Relaxed structures from a DFT study of the etch step (*Si)2(*SiH)Si(NH2) + HF(g) + H2O(g) → (*Si)2(*SiH)SiF + H2O(g) + NH3(g) (HF replacing NH2, with H2O as the proton's relay) on Si(100)-(2×1), with one NH2 and one H on each dimer, and every NH2 on the same side of the row

They can include metastable forms, forms that only their symmetry keeps from distorting, and reference structures, such as a clean host or a free molecule. Many lattices were held, and may come from another functional. Learned potentials proposed many of the starting structures, and made any amorphous part.

A slab (1 F, 31 H, 4 N, 1 O and 56 Si atoms), relaxed in r2SCAN+rVV10 with the first 32 atoms held:
93
Lattice="10.8715 0 0 0 10.8715 0 0 0 27.5" pbc="T T F"
H 0.806 0.806 6.005
H 6.239 0.804 6
H 1.912 1.912 6.005
H 7.35 1.914 6
H 3.524 3.524 6.005
H 8.957 3.522 6
H 4.63 4.63 6.005
H 10.068 4.632 6
H 0.804 6.239 6
H 6.242 6.242 6.005
H 7.348 7.348 6.005
H 1.914 7.35 6
H 3.522 8.957 6
H 8.959 8.959 6.005
H 4.632 10.068 6
H 10.066 10.066 6.005
Si 0 0 6.928
Si 5.436 0 6.928
Si 2.718 2.718 6.928
Si 8.154 2.718 6.928
Si 0 5.436 6.928
Si 5.436 5.436 6.928
Si 2.718 8.154 6.928
Si 8.154 8.154 6.928
Si 4.077 1.359 8.287
Si 9.513 1.359 8.287
Si 1.359 4.077 8.287
Si 6.795 4.077 8.287
Si 4.077 6.795 8.287
Si 9.513 6.795 8.287
Si 1.359 9.513 8.287
Si 6.795 9.513 8.287
Si 8.131 0.024 9.642
Si 5.461 2.699 9.642
Si 10.846 2.742 9.64
Si 8.17 5.415 9.643
Si 2.695 5.461 9.643
Si 0.025 8.134 9.641
Si 5.411 8.176 9.643
Si 2.741 10.843 9.64
Si 1.354 1.352 10.905
Si 4.084 4.086 10.916
Si 6.789 6.795 10.922
Si 9.515 9.515 10.914
Si 6.794 1.361 11.079
Si 9.507 4.078 11.075
Si 1.365 6.803 11.081
Si 4.074 9.506 11.082
Si 0 0.003 12.237
Si 2.729 2.703 12.204
Si 8.161 8.15 12.224
Si 5.427 5.446 12.257
Si 8.158 2.714 12.481
Si -0.001 5.44 12.461
Si 2.727 8.147 12.499
Si 5.444 10.858 12.469
Si 9.596 1.293 13.734
Si 4.004 1.419 13.702
Si 1.443 3.997 13.668
Si 6.73 4.155 13.724
Si 9.444 6.866 13.717
Si 6.885 9.438 13.706
Si 1.282 9.588 13.726
Si 4.17 6.739 13.781
Si 2.207 0.517 14.931
Si 4.923 3.215 14.907
Si 3.202 4.919 14.936
Si 7.662 5.939 14.95
Si 10.354 8.665 14.934
Si 0.525 2.249 14.951
Si 5.99 7.683 15.008
Si 8.657 10.387 14.965
H 2.59 0.157 16.333
H 5.295 2.801 16.301
H 8.067 5.543 16.334
H 10.736 8.283 16.33
N 0.262 2.813 16.589
N 2.706 5.259 16.603
N 5.777 8.206 16.633
N 8.324 10.869 16.6
H 7.911 0.912 16.733
H 10.436 3.543 16.693
H 2.426 6.219 16.777
H 5.117 8.943 16.842
H 1.946 4.646 16.901
H 7.833 10.19 17.172
H 0.07 2.094 17.278
H 5.882 7.549 17.404
H 3.899 4.831 17.805
H 4.896 3.7 18.2
O 4.554 4.547 18.508
H 5.649 5.542 18.612
F 6.357 6.224 18.632

A slab (1 F, 31 H, 4 N, 1 O and 56 Si atoms), relaxed in r2SCAN+rVV10 with the first 32 atoms held:
93
Lattice="10.8715 0 0 0 10.8715 0 0 0 27.5" pbc="T T F"
H 0.806 0.806 6.005
H 6.239 0.804 6
H 1.912 1.912 6.005
H 7.35 1.914 6
H 3.524 3.524 6.005
H 8.957 3.522 6
H 4.63 4.63 6.005
H 10.068 4.632 6
H 0.804 6.239 6
H 6.242 6.242 6.005
H 7.348 7.348 6.005
H 1.914 7.35 6
H 3.522 8.957 6
H 8.959 8.959 6.005
H 4.632 10.068 6
H 10.066 10.066 6.005
Si 0 0 6.928
Si 5.436 0 6.928
Si 2.718 2.718 6.928
Si 8.154 2.718 6.928
Si 0 5.436 6.928
Si 5.436 5.436 6.928
Si 2.718 8.154 6.928
Si 8.154 8.154 6.928
Si 4.077 1.359 8.287
Si 9.513 1.359 8.287
Si 1.359 4.077 8.287
Si 6.795 4.077 8.287
Si 4.077 6.795 8.287
Si 9.513 6.795 8.287
Si 1.359 9.513 8.287
Si 6.795 9.513 8.287
Si 8.131 0.024 9.647
Si 5.467 2.695 9.645
Si 10.845 2.742 9.637
Si 8.161 5.418 9.64
Si 2.701 5.459 9.642
Si 0.017 8.142 9.643
Si 5.413 8.175 9.645
Si 2.747 10.836 9.634
Si 1.354 1.341 10.889
Si 4.101 4.093 10.92
Si 6.79 6.799 10.932
Si 9.499 9.509 10.932
Si 6.789 1.351 11.091
Si 9.492 4.073 11.064
Si 1.371 6.81 11.064
Si 4.088 9.518 11.085
Si 10.868 0.007 12.233
Si 2.754 2.674 12.173
Si 5.43 5.461 12.282
Si 8.141 8.152 12.256
Si 10.861 5.448 12.418
Si 8.144 2.72 12.487
Si 2.728 8.161 12.482
Si 5.483 10.82 12.503
Si 1.405 3.96 13.578
Si 9.569 1.277 13.733
Si 4.027 1.408 13.698
Si 9.462 6.859 13.708
Si 1.288 9.596 13.717
Si 6.749 4.186 13.753
Si 4.162 6.782 13.789
Si 6.818 9.318 13.793
Si 3.189 4.875 14.767
Si 2.217 0.524 14.92
Si 0.521 2.237 14.897
Si 4.926 3.22 14.905
Si 10.364 8.665 14.915
Si 8.625 10.352 14.939
Si 7.71 5.965 14.979
Si 5.865 7.541 15.307
H 2.573 0.181 16.336
H 5.196 2.893 16.345
H 8.199 5.463 16.309
H 10.757 8.282 16.313
H 5.624 9.694 16.366
N 0.302 2.916 16.529
N 2.451 5.103 16.504
F 5.302 6.293 16.469
H 10.364 3.531 16.585
H 1.939 5.984 16.565
N 5.671 8.71 16.581
N 8.361 10.869 16.59
H 7.943 0.913 16.703
H 1.761 4.337 16.666
H 7.867 10.204 17.176
H 0.182 2.21 17.252
H 3.144 5.095 17.286
H 5.127 8.471 17.398
H 4.913 5.673 17.982
O 4.282 5.281 18.62
H 4.728 4.515 18.991

A slab (1 F, 31 H, 4 N, 1 O and 56 Si atoms), relaxed in r2SCAN+rVV10 with the first 32 atoms held:
93
Lattice="10.8715 0 0 0 10.8715 0 0 0 27.5" pbc="T T F"
H 0.806 0.806 6.005
H 6.239 0.804 6
H 1.912 1.912 6.005
H 7.35 1.914 6
H 3.524 3.524 6.005
H 8.957 3.522 6
H 4.63 4.63 6.005
H 10.068 4.632 6
H 0.804 6.239 6
H 6.242 6.242 6.005
H 7.348 7.348 6.005
H 1.914 7.35 6
H 3.522 8.957 6
H 8.959 8.959 6.005
H 4.632 10.068 6
H 10.066 10.066 6.005
Si 0 0 6.928
Si 5.436 0 6.928
Si 2.718 2.718 6.928
Si 8.154 2.718 6.928
Si 0 5.436 6.928
Si 5.436 5.436 6.928
Si 2.718 8.154 6.928
Si 8.154 8.154 6.928
Si 4.077 1.359 8.287
Si 9.513 1.359 8.287
Si 1.359 4.077 8.287
Si 6.795 4.077 8.287
Si 4.077 6.795 8.287
Si 9.513 6.795 8.287
Si 1.359 9.513 8.287
Si 6.795 9.513 8.287
Si 8.131 0.024 9.648
Si 5.467 2.695 9.645
Si 10.845 2.742 9.636
Si 8.161 5.418 9.64
Si 2.7 5.46 9.642
Si 0.016 8.142 9.644
Si 5.412 8.175 9.644
Si 2.747 10.836 9.634
Si 1.352 1.341 10.889
Si 4.101 4.095 10.919
Si 6.791 6.8 10.93
Si 9.5 9.51 10.934
Si 6.791 1.352 11.091
Si 9.495 4.074 11.064
Si 1.369 6.81 11.067
Si 4.087 9.516 11.083
Si 10.869 0.008 12.238
Si 2.751 2.676 12.17
Si 5.431 5.463 12.279
Si 8.142 8.151 12.256
Si 10.859 5.449 12.425
Si 8.148 2.722 12.486
Si 2.727 8.159 12.485
Si 5.484 10.818 12.496
Si 1.407 3.961 13.582
Si 9.572 1.28 13.739
Si 4.025 1.402 13.685
Si 6.754 4.19 13.748
Si 9.457 6.861 13.715
Si 1.287 9.595 13.722
Si 4.164 6.782 13.79
Si 6.818 9.318 13.788
Si 3.196 4.871 14.767
Si 2.222 0.524 14.921
Si 0.526 2.238 14.904
Si 4.931 3.212 14.883
Si 10.359 8.669 14.921
Si 8.618 10.357 14.94
Si 7.698 5.972 14.986
Si 5.852 7.556 15.315
H 2.593 0.186 16.334
H 5.215 2.859 16.316
H 8.186 5.461 16.314
H 10.751 8.284 16.318
H 5.6 9.732 16.324
N 0.316 2.921 16.536
N 2.503 5.08 16.521
F 5.28 6.345 16.498
N 8.335 0.005 16.586
H 10.373 3.528 16.601
H 2.061 5.991 16.642
N 5.652 8.753 16.562
H 7.953 0.936 16.702
H 1.773 4.351 16.672
H 7.807 10.225 17.16
H 0.223 2.223 17.268
H 3.23 4.973 17.267
H 5.106 8.529 17.382
H 5.068 5.361 17.895
H 4.901 3.912 18.375
O 4.508 4.787 18.454

A slab (1 F, 31 H, 4 N, 1 O and 56 Si atoms), relaxed in r2SCAN+rVV10 with the first 32 atoms held:
93
Lattice="10.8715 0 0 0 10.8715 0 0 0 27.5" pbc="T T F"
H 0.806 0.806 6.005
H 6.239 0.804 6
H 1.912 1.912 6.005
H 7.35 1.914 6
H 3.524 3.524 6.005
H 8.957 3.522 6
H 4.63 4.63 6.005
H 10.068 4.632 6
H 0.804 6.239 6
H 6.242 6.242 6.005
H 7.348 7.348 6.005
H 1.914 7.35 6
H 3.522 8.957 6
H 8.959 8.959 6.005
H 4.632 10.068 6
H 10.066 10.066 6.005
Si 0 0 6.928
Si 5.436 0 6.928
Si 2.718 2.718 6.928
Si 8.154 2.718 6.928
Si 0 5.436 6.928
Si 5.436 5.436 6.928
Si 2.718 8.154 6.928
Si 8.154 8.154 6.928
Si 4.077 1.359 8.287
Si 9.513 1.359 8.287
Si 1.359 4.077 8.287
Si 6.795 4.077 8.287
Si 4.077 6.795 8.287
Si 9.513 6.795 8.287
Si 1.359 9.513 8.287
Si 6.795 9.513 8.287
Si 8.13 0.025 9.641
Si 5.462 2.699 9.637
Si 10.845 2.743 9.643
Si 8.171 5.413 9.648
Si 2.694 5.461 9.642
Si 0.025 8.132 9.637
Si 5.415 8.17 9.643
Si 2.739 10.848 9.642
Si 1.359 1.363 10.916
Si 4.086 4.082 10.91
Si 6.783 6.785 10.933
Si 9.515 9.512 10.909
Si 6.795 1.365 11.075
Si 9.513 4.08 11.084
Si 1.352 6.796 11.077
Si 4.074 9.502 11.073
Si 10.868 0.003 12.229
Si 2.738 2.718 12.215
Si 8.169 8.141 12.222
Si 5.413 5.436 12.267
Si 8.148 2.725 12.483
Si 0.026 5.416 12.482
Si 2.714 8.146 12.48
Si 5.448 10.854 12.453
Si 9.602 1.307 13.724
Si 4.008 1.398 13.688
Si 1.551 4.058 13.713
Si 6.7 4.139 13.745
Si 9.441 6.845 13.718
Si 6.907 9.457 13.693
Si 1.275 9.582 13.715
Si 4.144 6.749 13.764
Si 2.204 0.513 14.912
Si 0.551 2.273 14.884
Si 4.92 3.143 14.942
Si 7.622 5.956 14.938
Si 10.351 8.656 14.923
Si 5.958 7.717 14.95
Si 8.673 10.397 14.958
Si 3.357 4.991 15.163
H 1.289 5.954 16.137
H 2.57 0.164 16.324
H 5.353 2.703 16.309
H 8.014 5.592 16.339
H 10.746 8.28 16.322
N 0.229 2.825 16.549
N 1.957 5.273 16.502
F 4.423 5.498 16.482
H 10.213 3.317 16.629
H 1.416 4.392 16.648
N 5.671 8.302 16.569
H 5.29 9.238 16.634
N 8.327 10.863 16.604
H 7.819 0.861 16.717
H 0.203 2.074 17.233
H 5.151 7.689 17.186
H 7.88 10.148 17.17
H 2.297 5.61 17.413
H 4.119 5.801 18.181
O 3.495 6.117 18.859
H 3.713 5.638 19.663

A slab (1 F, 31 H, 4 N, 1 O and 56 Si atoms), relaxed in r2SCAN+rVV10 with the first 32 atoms held:
93
Lattice="10.8715 0 0 0 10.8715 0 0 0 27.5" pbc="T T F"
H 0.806 0.806 6.005
H 6.239 0.804 6
H 1.912 1.912 6.005
H 7.35 1.914 6
H 3.524 3.524 6.005
H 8.957 3.522 6
H 4.63 4.63 6.005
H 10.068 4.632 6
H 0.804 6.239 6
H 6.242 6.242 6.005
H 7.348 7.348 6.005
H 1.914 7.35 6
H 3.522 8.957 6
H 8.959 8.959 6.005
H 4.632 10.068 6
H 10.066 10.066 6.005
Si 0 0 6.928
Si 5.436 0 6.928
Si 2.718 2.718 6.928
Si 8.154 2.718 6.928
Si 0 5.436 6.928
Si 5.436 5.436 6.928
Si 2.718 8.154 6.928
Si 8.154 8.154 6.928
Si 4.077 1.359 8.287
Si 9.513 1.359 8.287
Si 1.359 4.077 8.287
Si 6.795 4.077 8.287
Si 4.077 6.795 8.287
Si 9.513 6.795 8.287
Si 1.359 9.513 8.287
Si 6.795 9.513 8.287
Si 8.129 0.025 9.64
Si 5.456 2.7 9.641
Si 10.849 2.744 9.64
Si 8.172 5.416 9.642
Si 2.696 5.459 9.648
Si 0.03 8.125 9.64
Si 5.41 8.176 9.641
Si 2.737 10.848 9.641
Si 1.359 1.363 10.914
Si 4.08 4.081 10.924
Si 6.783 6.79 10.919
Si 9.518 9.509 10.902
Si 6.791 1.362 11.074
Si 9.517 4.084 11.074
Si 1.364 6.796 11.092
Si 4.065 9.503 11.076
Si 2.734 2.704 12.233
Si 8.164 8.145 12.211
Si 0 10.868 12.221
Si 5.436 5.432 12.256
Si 8.16 2.726 12.46
Si 0.013 5.425 12.489
Si 2.731 8.139 12.506
Si 5.426 10.861 12.455
Si 9.594 1.301 13.694
Si 4.019 1.42 13.718
Si 1.471 3.988 13.729
Si 6.731 4.137 13.723
Si 9.433 6.869 13.723
Si 6.876 9.442 13.671
Si 1.278 9.595 13.726
Si 4.17 6.705 13.776
Si 2.208 0.518 14.939
Si 4.927 3.223 14.909
Si 7.635 5.948 14.939
Si 10.301 8.72 14.916
Si 8.615 10.428 14.925
Si 0.5 2.228 14.952
Si 5.963 7.705 14.967
Si 3.162 4.986 15.086
H 1.258 6.824 15.098
N 1.725 6.298 15.835
H 2.575 0.132 16.339
H 5.371 2.772 16.269
H 8.038 5.573 16.335
H 1.007 5.765 16.327
H 10.648 8.379 16.335
H 2.114 6.961 16.512
N 8.269 0.037 16.564
N 0.122 2.741 16.582
H 10.228 3.405 16.646
N 5.675 8.34 16.562
H 5.35 9.3 16.576
H 7.79 0.923 16.674
F 3.392 4.818 16.745
H 7.807 10.209 17.137
H 10.797 1.987 17.232
H 5.105 7.804 17.211
H 3.472 6.104 17.988
O 3.385 7.044 18.221
H 3.229 7.074 19.168

A slab (1 F, 31 H, 4 N, 1 O and 56 Si atoms), relaxed in r2SCAN+rVV10 with the first 32 atoms held:
93
Lattice="10.8715 0 0 0 10.8715 0 0 0 27.5" pbc="T T F"
H 0.806 0.806 6.005
H 6.239 0.804 6
H 1.912 1.912 6.005
H 7.35 1.914 6
H 3.524 3.524 6.005
H 8.957 3.522 6
H 4.63 4.63 6.005
H 10.068 4.632 6
H 0.804 6.239 6
H 6.242 6.242 6.005
H 7.348 7.348 6.005
H 1.914 7.35 6
H 3.522 8.957 6
H 8.959 8.959 6.005
H 4.632 10.068 6
H 10.066 10.066 6.005
Si 0 0 6.928
Si 5.436 0 6.928
Si 2.718 2.718 6.928
Si 8.154 2.718 6.928
Si 0 5.436 6.928
Si 5.436 5.436 6.928
Si 2.718 8.154 6.928
Si 8.154 8.154 6.928
Si 4.077 1.359 8.287
Si 9.513 1.359 8.287
Si 1.359 4.077 8.287
Si 6.795 4.077 8.287
Si 4.077 6.795 8.287
Si 9.513 6.795 8.287
Si 1.359 9.513 8.287
Si 6.795 9.513 8.287
Si 8.131 0.023 9.641
Si 5.454 2.699 9.644
Si 10.849 2.743 9.641
Si 8.176 5.413 9.64
Si 2.696 5.457 9.643
Si 0.026 8.127 9.64
Si 5.412 8.177 9.641
Si 2.74 10.851 9.64
Si 1.359 1.361 10.916
Si 4.073 4.079 10.927
Si 6.795 6.795 10.915
Si 9.516 9.509 10.908
Si 6.793 1.362 11.075
Si 9.512 4.078 11.077
Si 1.362 6.792 11.081
Si 4.074 9.512 11.074
Si 2.717 2.713 12.246
Si 5.44 5.439 12.241
Si 8.163 8.148 12.224
Si 0.006 10.862 12.223
Si 8.163 2.71 12.472
Si 0.003 5.433 12.48
Si 2.725 8.147 12.477
Si 5.441 10.864 12.466
Si 9.607 1.287 13.704
Si 4.003 1.409 13.719
Si 1.409 3.988 13.742
Si 6.74 4.15 13.716
Si 4.181 6.754 13.738
Si 9.446 6.867 13.724
Si 6.886 9.445 13.699
Si 1.293 9.582 13.713
Si 2.2 0.502 14.934
Si 4.945 3.208 14.909
Si 3.247 4.92 14.874
Si 7.653 5.945 14.938
Si 10.354 8.682 14.92
Si 8.657 10.4 14.944
Si 0.483 2.216 15.003
Si 5.987 7.687 14.983
H 2.593 0.107 16.323
H 5.29 2.868 16.329
H 8.03 5.559 16.334
H 10.727 8.33 16.326
F 2.87 5.315 16.427
N 8.321 0.019 16.579
N 0.057 2.668 16.59
N 5.769 8.202 16.622
H 7.918 0.94 16.701
H 0.402 6.125 16.706
H 5.158 8.992 16.787
H 0.014 3.642 16.907
H 7.81 10.221 17.145
H 10.458 2.015 17.2
H 5.583 7.457 17.292
N 0.083 5.535 17.468
H 4.37 5.356 17.602
H 5.779 4.805 17.817
H 10.127 5.984 17.847
O 5.228 5.574 17.993
H 0.807 5.586 18.178

A slab (1 F, 31 H, 4 N, 1 O and 56 Si atoms), relaxed in r2SCAN+rVV10 with the first 32 atoms held:
93
Lattice="10.8715 0 0 0 10.8715 0 0 0 27.5" pbc="T T F"
H 0.806 0.806 6.005
H 6.239 0.804 6
H 1.912 1.912 6.005
H 7.35 1.914 6
H 3.524 3.524 6.005
H 8.957 3.522 6
H 4.63 4.63 6.005
H 10.068 4.632 6
H 0.804 6.239 6
H 6.242 6.242 6.005
H 7.348 7.348 6.005
H 1.914 7.35 6
H 3.522 8.957 6
H 8.959 8.959 6.005
H 4.632 10.068 6
H 10.066 10.066 6.005
Si 0 0 6.928
Si 5.436 0 6.928
Si 2.718 2.718 6.928
Si 8.154 2.718 6.928
Si 0 5.436 6.928
Si 5.436 5.436 6.928
Si 2.718 8.154 6.928
Si 8.154 8.154 6.928
Si 4.077 1.359 8.287
Si 9.513 1.359 8.287
Si 1.359 4.077 8.287
Si 6.795 4.077 8.287
Si 4.077 6.795 8.287
Si 9.513 6.795 8.287
Si 1.359 9.513 8.287
Si 6.795 9.513 8.287
Si 8.131 0.023 9.642
Si 5.458 2.696 9.641
Si 10.847 2.742 9.639
Si 8.173 5.416 9.642
Si 2.695 5.461 9.642
Si 0.023 8.133 9.642
Si 5.412 8.175 9.642
Si 2.742 10.844 9.641
Si 1.356 1.354 10.907
Si 4.082 4.083 10.916
Si 6.792 6.797 10.922
Si 9.513 9.515 10.918
Si 6.792 1.357 11.077
Si 9.51 4.078 11.074
Si 1.365 6.803 11.079
Si 4.073 9.503 11.082
Si 2.724 2.708 12.213
Si 5.437 5.438 12.246
Si 8.156 8.154 12.236
Si 0.006 10.869 12.234
Si 8.157 2.712 12.471
Si 0.002 5.44 12.463
Si 2.726 8.145 12.498
Si 5.438 10.858 12.472
Si 9.595 1.294 13.717
Si 4.007 1.422 13.703
Si 1.437 4.003 13.686
Si 6.731 4.143 13.719
Si 9.44 6.858 13.717
Si 6.878 9.445 13.729
Si 1.289 9.584 13.73
Si 4.16 6.718 13.756
Si 2.198 0.528 14.921
Si 0.511 2.248 14.947
Si 4.938 3.201 14.92
Si 3.228 4.898 14.93
Si 7.653 5.934 14.938
Si 10.36 8.657 14.925
Si 5.96 7.661 14.966
Si 8.682 10.381 14.961
H 2.569 0.186 16.335
H 5.292 2.816 16.32
H 8.048 5.563 16.332
H 10.705 8.299 16.338
O 2.7 8.122 16.458
H 3.668 8.31 16.545
N 0.231 2.796 16.584
N 2.864 5.286 16.624
N 5.497 8.181 16.577
N 8.439 10.853 16.619
H 10.509 3.616 16.666
H 2.458 6.22 16.736
H 2.251 8.947 16.665
H 7.809 0.743 16.835
H 5.997 8.985 16.937
H 2.272 4.591 17.074
H 10.755 2.091 17.226
H 4.194 5.414 17.289
H 5.499 7.419 17.259
H 8.4 10.143 17.337
F 5.141 5.564 17.632

A slab (1 F, 31 H, 4 N, 1 O and 56 Si atoms), relaxed in r2SCAN+rVV10 with the first 32 atoms held:
93
Lattice="10.8715 0 0 0 10.8715 0 0 0 27.5" pbc="T T F"
H 0.806 0.806 6.005
H 6.239 0.804 6
H 1.912 1.912 6.005
H 7.35 1.914 6
H 3.524 3.524 6.005
H 8.957 3.522 6
H 4.63 4.63 6.005
H 10.068 4.632 6
H 0.804 6.239 6
H 6.242 6.242 6.005
H 7.348 7.348 6.005
H 1.914 7.35 6
H 3.522 8.957 6
H 8.959 8.959 6.005
H 4.632 10.068 6
H 10.066 10.066 6.005
Si 0 0 6.928
Si 5.436 0 6.928
Si 2.718 2.718 6.928
Si 8.154 2.718 6.928
Si 0 5.436 6.928
Si 5.436 5.436 6.928
Si 2.718 8.154 6.928
Si 8.154 8.154 6.928
Si 4.077 1.359 8.287
Si 9.513 1.359 8.287
Si 1.359 4.077 8.287
Si 6.795 4.077 8.287
Si 4.077 6.795 8.287
Si 9.513 6.795 8.287
Si 1.359 9.513 8.287
Si 6.795 9.513 8.287
Si 8.132 0.024 9.643
Si 5.46 2.699 9.641
Si 10.847 2.74 9.642
Si 8.169 5.414 9.641
Si 2.696 5.462 9.642
Si 0.027 8.134 9.641
Si 5.41 8.177 9.644
Si 2.74 10.842 9.639
Si 1.354 1.347 10.909
Si 4.084 4.085 10.915
Si 6.788 6.793 10.92
Si 9.519 9.516 10.915
Si 6.793 1.36 11.078
Si 9.506 4.078 11.073
Si 1.369 6.806 11.08
Si 4.07 9.508 11.084
Si 2.733 2.697 12.202
Si 8.165 8.147 12.217
Si 0.005 10.867 12.248
Si 5.425 5.448 12.255
Si 8.156 2.713 12.479
Si 0.001 5.441 12.454
Si 2.725 8.15 12.506
Si 5.439 10.863 12.469
Si 9.596 1.298 13.736
Si 4.006 1.423 13.713
Si 1.44 3.996 13.656
Si 6.725 4.151 13.721
Si 9.45 6.867 13.712
Si 6.891 9.443 13.694
Si 1.286 9.582 13.748
Si 4.172 6.748 13.78
Si 2.208 0.519 14.941
Si 0.53 2.249 14.946
Si 4.929 3.216 14.927
Si 3.213 4.909 14.9
Si 7.665 5.938 14.929
Si 10.345 8.666 14.941
Si 6.005 7.686 14.988
Si 8.652 10.39 14.96
H 5.278 2.848 16.335
H 8.057 5.555 16.323
H 10.68 8.283 16.348
H 2.581 0.188 16.351
N 0.279 2.811 16.589
N 2.662 5.273 16.568
H 2.083 6.117 16.575
N 5.835 8.222 16.63
N 8.292 10.852 16.597
H 7.883 0.897 16.735
H 10.463 3.551 16.693
H 5.161 8.975 16.744
H 2.099 4.504 16.938
O 2.678 8.177 17.041
H 7.763 10.166 17.128
H 0.064 2.088 17.268
H 5.571 7.488 17.286
H 3.635 5.713 17.492
H 2.101 8.746 17.559
H 3.238 7.7 17.681
F 4.264 6.229 18.163

A slab (1 F, 31 H, 4 N, 1 O and 56 Si atoms), relaxed in r2SCAN+rVV10 with the first 32 atoms held:
93
Lattice="10.8715 0 0 0 10.8715 0 0 0 27.5" pbc="T T F"
H 0.806 0.806 6.005
H 6.239 0.804 6
H 1.912 1.912 6.005
H 7.35 1.914 6
H 3.524 3.524 6.005
H 8.957 3.522 6
H 4.63 4.63 6.005
H 10.068 4.632 6
H 0.804 6.239 6
H 6.242 6.242 6.005
H 7.348 7.348 6.005
H 1.914 7.35 6
H 3.522 8.957 6
H 8.959 8.959 6.005
H 4.632 10.068 6
H 10.066 10.066 6.005
Si 0 0 6.928
Si 5.436 0 6.928
Si 2.718 2.718 6.928
Si 8.154 2.718 6.928
Si 0 5.436 6.928
Si 5.436 5.436 6.928
Si 2.718 8.154 6.928
Si 8.154 8.154 6.928
Si 4.077 1.359 8.287
Si 9.513 1.359 8.287
Si 1.359 4.077 8.287
Si 6.795 4.077 8.287
Si 4.077 6.795 8.287
Si 9.513 6.795 8.287
Si 1.359 9.513 8.287
Si 6.795 9.513 8.287
Si 8.131 0.024 9.64
Si 5.459 2.697 9.643
Si 10.845 2.743 9.638
Si 8.173 5.415 9.643
Si 2.697 5.46 9.643
Si 0.024 8.132 9.642
Si 5.412 8.173 9.642
Si 2.741 10.845 9.641
Si 1.352 1.355 10.906
Si 4.082 4.083 10.919
Si 6.793 6.796 10.922
Si 9.513 9.515 10.913
Si 6.796 1.359 11.078
Si 9.512 4.079 11.077
Si 1.364 6.798 11.08
Si 4.074 9.503 11.079
Si 2.716 2.711 12.212
Si 5.442 5.434 12.25
Si 8.157 8.158 12.23
Si 0.003 10.87 12.233
Si 8.164 2.712 12.476
Si 0.003 5.439 12.47
Si 2.725 8.144 12.494
Si 5.443 10.854 12.465
Si 9.606 1.296 13.724
Si 3.998 1.412 13.684
Si 1.441 4.005 13.702
Si 6.74 4.141 13.728
Si 9.446 6.874 13.712
Si 6.888 9.452 13.724
Si 1.281 9.583 13.726
Si 4.178 6.734 13.757
Si 2.212 0.511 14.926
Si 4.936 3.183 14.894
Si 3.253 4.902 14.921
Si 7.669 5.937 14.934
Si 10.346 8.674 14.94
Si 0.525 2.239 14.964
Si 5.994 7.668 14.983
Si 8.657 10.415 14.978
H 2.604 0.143 16.324
H 5.244 2.779 16.297
H 8.074 5.587 16.328
H 10.734 8.284 16.333
N 8.321 0.068 16.596
N 0.235 2.754 16.611
N 2.924 5.254 16.638
N 5.769 8.128 16.643
H 7.982 1.013 16.739
H 10.413 3.49 16.715
H 2.498 6.164 16.791
H 5.134 8.89 16.849
H 2.298 4.557 17.043
H 10.85 2.008 17.25
H 7.812 10.297 17.192
H 5.642 7.365 17.302
H 4.483 5.176 17.491
H 6.542 4.091 17.744
F 7.261 3.457 17.752
O 5.379 5.216 17.944
H 5.186 5.21 18.887

A slab (1 F, 31 H, 4 N, 1 O and 56 Si atoms), relaxed in r2SCAN+rVV10 with the first 32 atoms held:
93
Lattice="10.8715 0 0 0 10.8715 0 0 0 27.5" pbc="T T F"
H 0.806 0.806 6.005
H 6.239 0.804 6
H 1.912 1.912 6.005
H 7.35 1.914 6
H 3.524 3.524 6.005
H 8.957 3.522 6
H 4.63 4.63 6.005
H 10.068 4.632 6
H 0.804 6.239 6
H 6.242 6.242 6.005
H 7.348 7.348 6.005
H 1.914 7.35 6
H 3.522 8.957 6
H 8.959 8.959 6.005
H 4.632 10.068 6
H 10.066 10.066 6.005
Si 0 0 6.928
Si 5.436 0 6.928
Si 2.718 2.718 6.928
Si 8.154 2.718 6.928
Si 0 5.436 6.928
Si 5.436 5.436 6.928
Si 2.718 8.154 6.928
Si 8.154 8.154 6.928
Si 4.077 1.359 8.287
Si 9.513 1.359 8.287
Si 1.359 4.077 8.287
Si 6.795 4.077 8.287
Si 4.077 6.795 8.287
Si 9.513 6.795 8.287
Si 1.359 9.513 8.287
Si 6.795 9.513 8.287
Si 8.13 0.025 9.642
Si 5.461 2.698 9.642
Si 10.846 2.742 9.64
Si 8.169 5.414 9.643
Si 2.696 5.46 9.642
Si 0.025 8.134 9.641
Si 5.412 8.176 9.643
Si 2.741 10.843 9.639
Si 1.355 1.351 10.905
Si 4.085 4.085 10.917
Si 6.788 6.794 10.923
Si 9.514 9.515 10.914
Si 6.794 1.36 11.08
Si 9.507 4.076 11.075
Si 1.366 6.803 11.079
Si 4.075 9.508 11.083
Si -0.001 0.002 12.235
Si 2.731 2.7 12.204
Si 8.16 8.15 12.224
Si 5.428 5.445 12.257
Si 8.157 2.713 12.481
Si 0.001 5.439 12.458
Si 2.729 8.147 12.497
Si 5.444 10.86 12.473
Si 9.597 1.292 13.734
Si 4.006 1.422 13.709
Si 1.444 3.996 13.664
Si 6.729 4.153 13.725
Si 9.446 6.865 13.712
Si 6.886 9.438 13.711
Si 1.283 9.587 13.722
Si 4.172 6.74 13.781
Si 2.205 0.515 14.93
Si 0.526 2.25 14.949
Si 4.922 3.221 14.915
Si 3.199 4.922 14.932
Si 7.668 5.937 14.944
Si 10.357 8.661 14.931
Si 5.996 7.677 15.007
Si 8.662 10.384 14.966
H 2.576 0.141 16.333
H 5.29 2.821 16.314
H 8.073 5.545 16.327
H 10.738 8.28 16.327
N 0.261 2.821 16.584
N 2.68 5.267 16.593
N 5.795 8.179 16.643
N 8.338 10.861 16.605
H 7.913 0.898 16.742
H 10.423 3.54 16.682
H 2.443 6.238 16.772
H 1.886 4.686 16.866
H 5.13 8.904 16.873
H 7.857 10.174 17.177
H 0.077 2.104 17.278
H 5.892 7.494 17.391
H 3.792 4.807 17.843
H 4.678 3.645 18.399
F 6.335 6.072 18.523
O 4.403 4.546 18.597
H 5.574 5.45 18.577
